Relaxed structures from a DFT study of a Si dangling bond (backed by one Ge, one O and one Si) near the interface of HfO2/SiO2 on Si0.75Ge0.25(001) strained to Si

They can include metastable forms and reference structures, such as a clean host or a free molecule. Learned potentials proposed many of the starting structures, and made any amorphous part.

A reaction's end (FGe22H5Hf33O130Si100), relaxed in r2SCAN:
291
Lattice="10.8885 0 0 0 10.8885 0 1.0626 -0.3853 38.1647" pbc="T T T"
O 2.843 2.745 0.077
O 8.312 8.114 0.127
Si 4.048 3.843 0.224
Si 9.475 9.251 0.202
Si 1.593 1.73 0.323
Si 1.997 7.037 0.29
Si 4.069 9.368 0.276
Si 7.204 6.96 0.4
Si 7.501 1.781 0.483
Si 9.141 3.549 0.482
Ge 2.823 0.034 1.535
Si 0.242 8.115 1.496
Si 8.51 0.029 1.631
Si 5.675 2.751 1.605
Si 3.066 5.484 1.635
Ge 5.585 8.158 1.626
Ge 8.299 5.365 1.728
Ge 0.064 2.729 1.76
Si 4.292 1.35 2.931
Ge 1.554 4.185 2.99
Si 9.806 6.763 2.954
Si 1.518 9.497 2.965
Ge 7.017 9.589 2.964
Si 6.913 4.066 3.13
Si 4.332 6.782 3.106
Si 9.763 1.267 3.17
Ge 2.928 2.709 4.349
Ge 8.399 8.131 4.339
Si 5.609 0.014 4.365
Si 8.34 2.685 4.421
Si 0.196 5.478 4.425
Si 2.907 8.173 4.364
Si 5.645 5.445 4.508
Si 0.254 10.815 4.464
Si 6.97 1.337 5.747
Si 1.56 6.822 5.745
Si 1.585 1.339 5.794
Si 4.252 4.076 5.778
Si 9.73 4.065 5.77
Si 7.038 6.802 5.815
Si 4.283 9.521 5.76
Si 9.736 9.488 5.767
Ge 8.348 -0.032 7.128
Si 0.203 2.7 7.15
Ge 5.603 2.685 7.136
Si 2.962 0.014 7.156
Ge 2.896 5.45 7.153
Si 8.405 5.44 7.16
Ge 11.061 8.111 7.161
Si 5.653 8.165 7.156
Si 9.732 1.331 8.513
Si 1.533 4.072 8.542
Ge 6.993 4.086 8.527
Si 4.308 6.79 8.53
Ge 1.568 9.529 8.523
Si 4.285 1.341 8.582
Si 9.716 6.761 8.592
Si 7.002 9.501 8.558
Si 5.681 -0.005 9.928
Si 11.033 -0.046 9.89
Ge 8.351 2.659 9.931
Si 2.934 2.761 9.897
Si 5.62 5.435 9.923
Si 11.087 5.412 9.948
Ge 2.959 8.146 9.945
Si 8.352 8.14 9.938
Si 1.544 1.343 11.116
Si 4.299 4.091 11.344
Si 9.685 4.069 11.273
Si 1.555 6.782 11.317
Si 6.961 6.79 11.277
Si 4.361 9.534 11.288
Si 9.703 9.491 11.338
Si 6.998 1.307 11.386
Ge 2.941 0.069 12.518
Ge 11.029 2.588 12.52
Si 5.647 2.701 12.74
Ge 8.299 5.42 12.675
Si 2.979 5.526 12.697
Si 11.099 8.14 12.692
Ge 5.668 8.156 12.746
Si 8.339 -0.081 12.77
Ge 1.587 3.991 13.81
Si 1.653 9.561 13.912
Si 9.756 1.243 14.06
Si 4.298 1.298 14.063
Si 9.717 6.771 14.051
Si 6.95 4.057 14.159
Si 4.223 6.906 14.213
Ge 7.058 9.47 14.332
Si 10.858 5.035 15.107
Si 2.661 2.479 15.218
Si 0.554 0.155 15.33
Si 8.646 2.859 15.301
Si 3.298 8.804 15.412
Si 5.11 10.411 15.39
Si 5.831 5.738 15.451
Si 8.27 7.781 15.634
O 1.565 1.38 15.72
O 9.782 3.975 15.754
O 7.071 6.708 15.899
F 0.58 7.755 15.858
H 0.723 6.843 16.14
H 0.785 5.538 16.274
O 3.06 3.308 16.558
O 8.142 2.124 16.672
H 5.366 -0.023 16.787
O 11.232 10.301 16.78
O 5.093 5.418 16.872
O 2.622 8.798 16.943
O 8.906 8.064 17.13
Si 1.314 9.398 17.74
O 6.475 3.561 18.006
Si 2.599 3.372 18.109
O 10.104 5.934 18.135
Si 7.852 2.72 18.151
O 1.076 3.971 18.227
Si 5.313 4.653 18.27
Si 9.816 7.52 18.371
O 11.241 8.287 18.441
O 9.22 3.497 18.6
O 2.694 1.894 18.728
O 3.828 4.211 18.787
Si 10.511 4.495 18.793
O 1.942 10.276 18.946
O 7.441 1.549 19.162
O 5.952 5.565 19.447
Si 2.078 0.793 19.723
O 9.015 7.727 19.796
O 0.59 1.354 20.09
O 6.684 10.092 20.149
Si 7.547 0.567 20.427
O 10.711 4.725 20.369
O 9.149 0.288 20.583
Si 6.386 5.194 20.966
O 2.958 0.623 21.062
Si 10.399 1.062 21.228
O 7.831 4.54 21.244
Si 9.203 7.996 21.389
Hf 6.003 8.816 21.471
O 5.281 4.163 21.599
O 6.381 6.67 21.663
O 7.102 1.213 21.831
O 3.256 5.77 21.823
O 10.364 8.968 21.75
Hf 9.719 4.476 21.993
O 4.152 8.244 22.046
O 10.022 2.432 22.087
O 9.33 6.588 22.245
O 7.859 8.574 22.213
O 2.848 3.159 22.347
O 1.551 7.709 22.308
Si 3.889 4.379 22.36
O 11.043 0.293 22.503
Si 3.015 7.197 22.529
O 5.401 10.285 22.742
Hf 3.153 1.05 22.976
O 11.295 4.827 23.306
Hf 0.694 9.244 23.285
Hf 7.581 6.643 23.49
O 2.586 9.965 23.454
Hf 6.582 0.855 23.712
O 4.911 1.973 23.758
O 1.585 1.823 23.906
O 3.84 4.618 24.015
O 6.47 5.016 23.978
Hf 10.432 1.546 24.131
O 8.86 4.868 24.11
O 8.407 1.986 24.184
O 3.345 7.218 24.206
O 5.882 7.622 24.2
Hf 1.846 3.838 24.337
Hf 4.439 9.199 24.284
O 11.461 7.834 24.818
Hf 10.428 6.038 24.893
O 8.727 7.454 24.948
O 10.633 10.602 24.895
Hf 5.042 5.932 25.146
O 6.219 10.149 25.059
O 3.717 0.347 25.22
Hf 7.503 3.613 25.174
O 10.996 3.086 25.423
O 1.379 5.488 25.629
O 6.581 1.672 25.722
Hf 4.546 2.205 25.899
O 2.718 3.016 26.061
O 5.59 4.018 26.089
Hf 2.156 7.322 26.167
O 3.716 8.778 26.188
O 6.7 6.27 26.485
O 3.759 6.028 26.667
O 8.601 9.766 26.686
O 9.787 5.994 26.768
Hf 6.815 -0.25 26.925
Hf 8.296 7.584 26.945
Hf 10.519 10.418 26.948
O 1.454 0.775 27.004
O 1.278 9.118 27.028
O 7.997 3.755 27.067
Hf 3.018 10.474 27.065
O 9.922 1.451 27.187
Hf 0.937 2.714 27.315
O 4.692 0.879 27.518
O 6.493 8.807 27.718
Hf 6.507 4.909 28.05
O 1.944 6.902 28.23
O 9.97 7.94 28.183
O 7.269 1.124 28.358
O 10.389 3.909 28.361
Hf 8.876 2.49 28.536
O 2.239 3.786 28.477
O 4.904 3.65 28.599
Hf 3.372 5.468 28.647
O 8.02 6.166 28.708
Hf 9.951 5.848 28.91
O 5.22 6.375 29.006
O 2.766 9.717 29.026
O 10.617 10.33 29.031
Hf 0.83 8.506 29.137
Hf 5.598 1.871 29.364
O 0.922 1.86 29.502
Hf 5.762 8.315 29.547
O 7.296 3.462 29.562
O 5.41 10.471 29.819
O 3.728 1.497 30.053
O 11.067 6.927 30.272
O 9.277 1.875 30.431
Hf 2.356 2.959 30.354
O 2.907 5.102 30.536
O 7.378 8.185 30.524
Hf 10.897 0.482 30.741
Hf 3.608 10.352 30.677
O 9.531 4.658 30.892
O 4.397 8.456 31.044
O 0.911 9.351 31.045
O 5.847 2.496 31.395
Hf 7.925 3.233 31.552
O 1.944 0.844 31.755
O 1.05 3.678 31.803
Si 10.57 4.492 32.109
Si 7.704 8.39 32.093
O 3.495 3.367 32.227
O 7.067 4.918 32.222
Hf 11.157 7.857 32.298
O 9.875 0.081 32.429
O 2.384 7.2 32.415
O 9.164 7.83 32.362
O 7.454 9.94 32.457
Hf 2.506 5.172 32.61
Si 4.826 2.588 32.669
O 7.799 1.692 32.782
O 11.226 5.8 32.779
O 6.492 7.579 32.911
O 3.207 9.823 32.855
O 4.257 1.103 33.037
Si 8.401 0.231 33.07
Si 2.744 0.462 33.143
O 4.715 5.929 33.089
Hf 4.045 7.937 33.116
O 9.748 3.57 33.205
Si 6.365 5.924 33.239
O 5.434 3.306 34.002
O 11.19 8.705 34.091
O 1.916 0.764 34.458
O 2.432 5.167 34.572
O 8.254 0.042 34.693
O 7.175 5.82 34.652
Si 9.969 3.413 34.868
O 3.407 7.581 34.972
O 11.497 2.866 35.204
O 8.778 2.483 35.407
O 9.628 4.892 35.41
O 9.25 7.447 35.393
O 3.478 2.524 35.477
Si 5.105 2.777 35.527
Si 10.749 8.114 35.518
Si 1.946 1.945 35.579
Si 8.479 6.038 35.608
Si 2.43 6.417 35.594
Si 7.795 1.215 35.704
O 6.183 1.543 35.656
O 11.811 6.948 35.875
O 5.441 3.767 36.782
O 10.809 9.184 36.771
O 1.849 1.25 37.04
O 2.836 5.835 37.062
O 7.864 5.956 37.109
O 8.116 0.744 37.206
H 5.786 9.555 37.235
H 10.703 3.6 37.33
O 4.017 7.885 37.966

A reaction's end (FGe22H5Hf33O130Si100), relaxed in r2SCAN:
291
Lattice="10.8885 0 0 0 10.8885 0 1.0626 -0.3853 38.1647" pbc="T T T"
O 2.845 2.756 0.08
O 8.313 8.126 0.129
Si 4.05 3.853 0.224
Si 9.478 9.262 0.201
Si 1.595 1.74 0.326
Si 2 7.048 0.292
Si 4.072 9.379 0.279
Si 7.207 6.972 0.401
Si 7.504 1.793 0.486
Si 9.144 3.562 0.485
Ge 2.828 0.046 1.539
Si 0.245 8.128 1.498
Si 8.515 0.042 1.634
Si 5.678 2.764 1.607
Si 3.071 5.496 1.637
Ge 5.589 8.17 1.629
Ge 8.304 5.379 1.732
Ge 0.068 2.743 1.763
Si 4.295 1.364 2.935
Ge 1.559 4.199 2.994
Si 9.809 6.779 2.959
Si 1.521 9.511 2.968
Ge 7.021 9.603 2.967
Si 6.917 4.08 3.133
Si 4.336 6.795 3.108
Si 9.767 1.282 3.174
Ge 8.403 8.147 4.344
Si 5.613 0.029 4.37
Ge 2.932 2.724 4.354
Si 8.346 2.702 4.426
Si 0.202 5.495 4.43
Si 2.912 8.188 4.367
Si 5.65 5.46 4.512
Si 0.258 10.831 4.467
Si 1.589 1.355 5.8
Si 6.975 1.355 5.751
Si 4.258 4.092 5.782
Si 9.735 4.084 5.776
Si 1.566 6.84 5.752
Si 7.042 6.818 5.82
Si 4.286 9.536 5.765
Si 9.741 9.506 5.772
Ge 8.354 -0.012 7.133
Ge 5.61 2.703 7.142
Si 2.966 0.029 7.163
Si 0.209 2.719 7.155
Ge 2.903 5.467 7.157
Si 8.41 5.46 7.167
Ge 11.068 8.132 7.167
Si 5.657 8.182 7.161
Si 9.736 1.356 8.519
Si 1.542 4.089 8.547
Ge 7 4.104 8.535
Si 4.314 6.805 8.538
Ge 1.569 9.55 8.537
Si 4.292 1.356 8.586
Si 9.722 6.785 8.598
Si 7.006 9.522 8.56
Si 5.688 0.012 9.935
Si 11.035 -0.014 9.901
Ge 8.356 2.68 9.945
Si 2.946 2.777 9.902
Si 11.092 5.43 9.948
Si 5.63 5.451 9.934
Si 8.359 8.171 9.942
Ge 2.962 8.159 9.951
Si 1.55 1.373 11.13
Si 9.699 4.09 11.282
Si 1.561 6.788 11.322
Si 6.976 6.813 11.279
Si 4.369 9.545 11.289
Si 9.695 9.536 11.349
Si 7.001 1.325 11.399
Si 4.313 4.098 11.353
Ge 2.951 0.085 12.513
Ge 11.048 2.628 12.545
Ge 8.317 5.448 12.679
Si 2.978 5.514 12.697
Ge 5.677 8.169 12.747
Si 11.095 8.169 12.671
Si 8.336 -0.039 12.807
Si 5.66 2.712 12.765
Ge 1.582 4.027 13.869
Si 1.637 9.575 13.886
Si 9.723 6.837 14.043
Si 4.287 1.306 14.078
Si 9.763 1.305 14.088
Si 6.979 4.086 14.17
Si 4.226 6.893 14.186
Ge 7.034 9.494 14.351
Si 2.646 2.473 15.245
Si 10.92 5.195 15.151
Si 0.541 0.153 15.316
Si 8.718 2.974 15.338
Si 3.251 8.747 15.365
Si 5.052 10.389 15.4
Si 5.824 5.742 15.451
Si 8.255 7.795 15.622
O 1.569 1.351 15.754
O 9.842 4.116 15.788
O 7.059 6.722 15.887
F 0.912 5.925 16.277
O 3.074 3.279 16.586
O 8.187 2.229 16.691
O 11.188 10.22 16.721
H 5.287 -0.059 16.806
O 2.488 8.649 16.844
O 5.092 5.416 16.873
O 8.93 8 17.107
H 7.958 -0.094 17.226
H 8.313 10.189 17.463
Si 1.277 9.342 17.698
O 6.509 3.611 18.049
Si 2.611 3.354 18.135
Si 7.869 2.747 18.194
O 10.034 5.871 18.202
O 1.085 3.933 18.262
Si 5.313 4.673 18.283
Si 9.803 7.46 18.373
O 11.224 8.229 18.4
O 9.258 3.441 18.696
O 2.712 1.873 18.752
O 3.841 4.199 18.802
Si 10.534 4.465 18.843
O 1.952 10.248 18.858
O 7.406 1.556 19.161
O 5.924 5.608 19.458
Si 2.074 0.742 19.696
O 8.999 7.731 19.789
O 0.58 1.283 20.061
O 6.659 10.088 20.143
Si 7.527 0.561 20.417
O 10.764 4.721 20.412
O 9.128 0.274 20.566
O 2.934 0.554 21.047
Si 6.383 5.201 20.962
Si 10.386 1.036 21.21
O 7.831 4.543 21.218
Si 9.194 7.989 21.383
Hf 5.997 8.81 21.472
O 5.288 4.16 21.594
O 6.383 6.668 21.677
O 10.368 8.949 21.736
O 7.092 1.202 21.826
O 3.252 5.754 21.822
Hf 9.711 4.461 21.993
O 4.149 8.229 22.048
O 10.02 2.414 22.061
O 9.318 6.58 22.242
O 7.856 8.577 22.211
O 2.859 3.133 22.326
O 1.549 7.693 22.308
Si 3.891 4.362 22.35
O 11.023 0.274 22.494
Si 3.013 7.181 22.529
O 5.385 10.28 22.741
Hf 3.153 1.027 22.954
O 11.288 4.808 23.309
Hf 0.688 9.229 23.28
Hf 7.578 6.638 23.496
O 2.578 9.949 23.455
Hf 6.579 0.843 23.708
O 4.907 1.956 23.751
O 1.586 1.806 23.885
O 3.838 4.597 24.008
O 6.469 5.006 23.977
Hf 10.43 1.533 24.115
O 8.856 4.861 24.11
O 8.406 1.981 24.174
O 3.343 7.201 24.206
O 5.877 7.612 24.207
Hf 1.844 3.821 24.329
Hf 4.434 9.187 24.286
O 11.46 7.821 24.817
Hf 10.428 6.026 24.893
O 8.729 7.449 24.95
O 10.631 10.595 24.892
Hf 5.037 5.917 25.143
O 6.219 10.138 25.056
O 3.715 0.33 25.216
Hf 7.501 3.604 25.173
O 10.999 3.065 25.416
O 1.378 5.472 25.626
O 6.58 1.662 25.715
Hf 4.541 2.191 25.886
O 2.715 3.001 26.054
O 5.585 4.005 26.087
Hf 2.153 7.309 26.167
O 3.713 8.764 26.189
O 6.699 6.26 26.482
O 3.757 6.015 26.666
O 8.6 9.76 26.686
O 9.786 5.984 26.768
Hf 6.814 -0.257 26.922
Hf 8.295 7.576 26.944
Hf 10.519 10.411 26.946
O 1.453 0.765 27.006
O 1.276 9.109 27.026
O 7.994 3.747 27.066
Hf 3.017 10.464 27.063
O 9.922 1.443 27.191
Hf 0.935 2.705 27.311
O 4.689 0.875 27.513
O 6.492 8.8 27.716
Hf 6.506 4.903 28.05
O 1.94 6.891 28.228
O 9.968 7.932 28.181
O 7.265 1.119 28.354
O 10.388 3.902 28.36
Hf 8.874 2.484 28.536
O 2.239 3.776 28.474
O 4.902 3.65 28.606
Hf 3.372 5.459 28.648
O 8.019 6.159 28.708
Hf 9.951 5.842 28.909
O 5.219 6.372 29.006
O 2.766 9.708 29.024
O 10.616 10.322 29.031
Hf 0.829 8.499 29.135
Hf 5.595 1.867 29.362
O 0.92 1.854 29.504
Hf 5.761 8.311 29.547
O 7.294 3.456 29.561
O 5.406 10.467 29.816
O 3.726 1.492 30.053
O 11.065 6.923 30.272
O 9.274 1.868 30.431
Hf 2.353 2.954 30.355
O 2.901 5.097 30.536
O 7.377 8.186 30.524
Hf 10.895 0.476 30.741
Hf 3.603 10.347 30.676
O 9.532 4.652 30.892
O 4.397 8.453 31.045
O 0.913 9.347 31.044
O 5.846 2.49 31.395
Hf 7.924 3.228 31.551
O 1.943 0.841 31.756
O 1.049 3.673 31.807
Si 10.57 4.488 32.11
Si 7.704 8.388 32.093
O 3.496 3.364 32.226
O 7.067 4.914 32.224
Hf 11.157 7.853 32.297
O 9.875 0.077 32.431
O 2.385 7.197 32.416
O 9.165 7.827 32.361
O 7.455 9.937 32.463
Hf 2.506 5.168 32.612
Si 4.826 2.585 32.669
O 7.8 1.69 32.785
O 11.227 5.797 32.778
O 6.492 7.575 32.91
O 3.207 9.821 32.856
O 4.256 1.101 33.04
Si 8.401 0.229 33.074
Si 2.743 0.459 33.144
O 4.716 5.926 33.092
Hf 4.046 7.934 33.115
O 9.748 3.569 33.207
Si 6.366 5.922 33.24
O 5.434 3.305 34.002
O 11.191 8.705 34.089
O 1.917 0.764 34.461
O 2.431 5.169 34.574
O 8.255 0.043 34.698
O 7.176 5.82 34.654
Si 9.969 3.415 34.869
O 3.408 7.583 34.972
O 11.498 2.868 35.206
O 8.778 2.486 35.41
O 9.629 4.894 35.412
O 9.251 7.45 35.394
O 3.479 2.526 35.479
Si 5.106 2.78 35.528
Si 10.751 8.117 35.518
Si 1.947 1.946 35.581
Si 8.48 6.041 35.609
Si 2.431 6.42 35.596
Si 7.796 1.218 35.707
O 6.184 1.545 35.66
O 11.812 6.952 35.878
O 5.442 3.772 36.781
O 10.811 9.191 36.769
O 1.851 1.255 37.044
O 2.839 5.844 37.065
O 7.867 5.963 37.111
O 8.118 0.751 37.211
H 5.788 9.567 37.237
H 10.707 3.614 37.333
O 4.02 7.896 37.968

A reaction's end (FGe22H5Hf33O130Si100), relaxed in r2SCAN:
291
Lattice="10.8885 0 0 0 10.8885 0 1.0626 -0.3853 38.1647" pbc="T T T"
O 2.821 2.768 0.088
O 8.289 8.138 0.131
Si 4.03 3.862 0.221
Si 9.458 9.27 0.196
Si 1.575 1.748 0.331
Si 1.981 7.058 0.294
Si 4.051 9.392 0.279
Si 7.186 6.979 0.399
Si 7.485 1.801 0.488
Si 9.124 3.573 0.485
Ge 2.81 0.059 1.543
Si 0.225 8.14 1.497
Si 8.5 0.052 1.635
Si 5.659 2.776 1.607
Si 3.055 5.509 1.638
Ge 5.569 8.182 1.627
Ge 8.285 5.391 1.732
Ge 10.936 2.757 1.766
Si 4.276 1.379 2.937
Ge 1.538 4.216 2.994
Si 9.789 6.794 2.96
Si 1.5 9.525 2.969
Ge 7 9.618 2.966
Si 6.896 4.095 3.133
Si 4.316 6.811 3.109
Si 9.747 1.297 3.176
Ge 8.383 8.165 4.345
Si 5.595 0.046 4.371
Ge 2.913 2.742 4.355
Si 8.325 2.719 4.426
Si 0.183 5.513 4.432
Si 2.892 8.205 4.368
Si 0.24 -0.041 4.469
Si 5.632 5.478 4.512
Si 1.569 1.375 5.801
Si 6.955 1.374 5.752
Si 4.238 4.112 5.782
Si 9.714 4.103 5.777
Si 7.022 6.837 5.821
Si 1.546 6.86 5.754
Si 9.721 9.526 5.772
Si 4.265 9.555 5.766
Ge 8.336 0.011 7.134
Ge 5.591 2.725 7.144
Si 2.946 0.05 7.164
Si 11.077 2.74 7.156
Ge 2.886 5.489 7.159
Si 8.39 5.481 7.169
Si 5.637 8.203 7.162
Ge 11.049 8.156 7.169
Si 9.715 1.38 8.523
Si 1.521 4.114 8.545
Ge 6.978 4.129 8.538
Si 4.295 6.829 8.542
Ge 1.548 9.577 8.541
Si 4.27 1.38 8.586
Si 9.702 6.809 8.599
Si 6.987 9.546 8.558
Si 5.669 0.038 9.931
Si 11.015 0.014 9.91
Ge 8.338 2.71 9.948
Si 2.923 2.803 9.9
Si 5.61 5.478 9.941
Si 11.075 5.457 9.948
Si 8.339 8.197 9.941
Ge 2.941 8.185 9.953
Si 1.527 1.408 11.137
Si 9.682 4.122 11.284
Si 1.539 6.817 11.326
Si 6.961 6.843 11.284
Si 4.35 9.573 11.286
Si 6.98 1.353 11.395
Si 4.284 4.124 11.354
Si 9.672 9.557 11.353
Ge 2.935 0.117 12.508
Ge 11.031 2.669 12.557
Si 2.952 5.542 12.704
Ge 8.315 5.491 12.685
Ge 5.66 8.203 12.747
Si 11.074 8.194 12.68
Si 8.313 -0.012 12.803
Si 5.633 2.739 12.757
Ge 1.54 4.084 13.895
Si 1.62 9.61 13.877
Si 4.265 1.338 14.078
Si 9.736 1.333 14.081
Si 6.96 4.116 14.144
Si 9.72 6.862 14.075
Si 4.207 6.927 14.184
Ge 7.008 9.534 14.353
Si 2.62 2.509 15.235
Si 10.893 5.228 15.236
Si 0.519 0.188 15.305
Si 8.675 2.993 15.325
Si 5.822 5.774 15.426
Si 3.229 8.781 15.359
Si 5.028 10.427 15.411
Si 8.23 7.844 15.626
O 1.544 1.388 15.751
O 9.786 4.121 15.799
O 7.04 6.758 15.894
H 0.77 5.839 16.343
O 3.06 3.298 16.59
O 8.104 2.254 16.669
O 11.159 10.253 16.706
H 5.268 -0.027 16.817
O 2.435 8.647 16.82
O 5.105 5.409 16.863
O 8.882 8.078 17.118
Si 1.248 9.373 17.682
Si 2.565 3.369 18.128
Si 7.873 2.748 18.19
O 6.491 3.615 18.162
O 1.063 3.994 18.242
Si 5.262 4.625 18.24
O 10.028 5.926 18.174
Si 9.763 7.514 18.369
O 11.19 8.27 18.394
O 9.249 3.484 18.641
O 2.674 1.904 18.763
O 3.802 4.223 18.798
Si 10.505 4.514 18.83
O 1.94 10.278 18.826
O 7.474 1.547 19.149
O 5.867 5.614 19.473
H 5.561 6.637 19.491
F 5.25 7.908 19.599
Si 2.05 0.751 19.698
O 8.959 7.747 19.781
O 11.442 1.285 20.06
O 6.651 10.182 20.179
O 10.716 4.743 20.402
Si 7.53 0.612 20.458
O 9.117 0.282 20.634
O 2.909 0.538 21.037
Si 6.37 5.1 21.055
Si 10.391 1.037 21.239
O 7.808 4.435 21.162
Hf 5.883 8.779 21.31
Si 9.103 7.975 21.387
O 5.222 4.071 21.55
O 6.32 6.566 21.712
O 7.074 1.301 21.836
O 3.262 5.745 21.822
O 10.269 8.918 21.813
Hf 9.699 4.457 22.012
O 10.039 2.417 22.089
O 9.223 6.545 22.21
O 4.138 8.22 22.218
O 7.726 8.524 22.151
O 2.792 3.112 22.31
Si 3.839 4.32 22.347
O 1.528 7.676 22.309
O 11.038 0.257 22.501
Si 2.979 7.145 22.579
O 5.258 10.342 22.701
Hf 3.143 0.969 22.959
O 11.272 4.808 23.31
Hf 0.649 9.199 23.305
Hf 7.525 6.641 23.525
O 2.525 9.931 23.488
Hf 6.513 0.828 23.675
O 4.859 1.971 23.756
O 1.58 1.773 23.918
O 3.808 4.552 24
O 6.444 4.968 23.961
Hf 10.416 1.502 24.136
O 8.832 4.841 24.105
O 8.396 1.952 24.189
O 3.29 7.125 24.247
Hf 1.815 3.783 24.34
O 5.844 7.56 24.277
Hf 4.433 9.153 24.255
O 11.435 7.78 24.83
Hf 10.401 5.991 24.919
O 10.602 10.555 24.898
O 8.714 7.429 24.96
O 6.227 10.094 25.004
O 3.717 0.307 25.218
Hf 7.482 3.566 25.17
Hf 5.003 5.863 25.156
O 10.969 3.048 25.421
O 6.544 1.623 25.698
O 1.346 5.435 25.651
Hf 4.51 2.166 25.89
O 2.687 2.985 26.071
O 5.566 3.969 26.086
Hf 2.135 7.277 26.173
O 3.681 8.739 26.173
O 6.689 6.213 26.487
O 3.738 5.977 26.685
O 8.576 9.727 26.692
O 9.747 5.947 26.784
Hf 6.79 10.604 26.884
O 1.43 0.737 27.001
Hf 8.267 7.547 26.955
O 1.25 9.077 27.032
Hf 10.496 10.379 26.952
O 7.968 3.704 27.066
Hf 2.996 10.43 27.052
O 9.903 1.413 27.186
Hf 0.914 2.678 27.322
O 4.665 0.843 27.518
O 6.454 8.78 27.705
Hf 6.486 4.869 28.057
O 1.929 6.868 28.244
O 9.945 7.898 28.188
O 7.239 1.08 28.337
O 10.359 3.868 28.367
Hf 8.847 2.444 28.532
O 2.211 3.754 28.491
O 4.88 3.618 28.608
Hf 3.355 5.432 28.663
O 7.992 6.128 28.725
Hf 9.923 5.808 28.921
O 5.202 6.346 29.014
O 2.748 9.681 29.019
O 10.592 10.292 29.036
Hf 11.698 8.468 29.136
Hf 5.572 1.824 29.359
O 0.899 1.823 29.51
Hf 5.736 8.293 29.542
O 7.272 3.417 29.562
O 5.381 10.447 29.83
O 3.701 1.465 30.059
O 11.043 6.895 30.279
O 9.249 1.835 30.432
Hf 2.331 2.926 30.366
O 7.355 8.181 30.518
O 2.885 5.068 30.552
Hf 10.872 0.449 30.744
Hf 3.571 10.321 30.676
O 9.509 4.625 30.898
O 4.37 8.427 31.043
O 0.901 9.321 31.044
O 5.823 2.462 31.397
Hf 7.899 3.199 31.55
O 1.921 0.818 31.765
O 1.025 3.648 31.815
Si 10.547 4.464 32.116
Si 7.683 8.368 32.089
O 3.471 3.335 32.24
O 7.046 4.887 32.227
Hf 11.137 7.828 32.295
O 9.855 0.052 32.439
O 2.363 7.17 32.42
O 9.143 7.805 32.356
O 7.435 9.913 32.476
Hf 2.484 5.142 32.621
Si 4.806 2.559 32.673
O 7.779 1.667 32.791
O 11.204 5.773 32.785
O 6.471 7.55 32.9
O 3.185 9.798 32.86
Si 8.382 0.207 33.083
O 4.238 1.077 33.053
O 4.696 5.902 33.099
Hf 4.027 7.911 33.11
Si 2.724 0.436 33.151
O 9.725 3.548 33.215
Si 6.346 5.898 33.239
O 5.417 3.284 34.003
O 11.172 8.688 34.085
O 1.9 0.746 34.469
O 2.409 5.155 34.586
O 8.236 0.029 34.708
O 7.159 5.806 34.653
Si 9.948 3.401 34.875
O 3.39 7.572 34.972
O 11.477 2.852 35.211
O 8.758 2.475 35.42
O 9.61 4.882 35.417
O 9.233 7.439 35.395
O 3.46 2.514 35.485
Si 5.087 2.768 35.529
Si 10.732 8.109 35.516
Si 1.928 1.933 35.584
Si 8.462 6.03 35.609
Si 2.412 6.413 35.599
Si 7.776 1.206 35.713
O 6.163 1.534 35.672
O 11.794 6.947 35.886
O 5.422 3.769 36.778
O 10.79 9.189 36.763
O 1.831 1.251 37.051
O 2.824 5.847 37.072
O 7.848 5.963 37.113
O 8.098 0.746 37.22
H 5.766 9.581 37.238
H 10.691 3.626 37.335
O 3.997 7.91 37.97
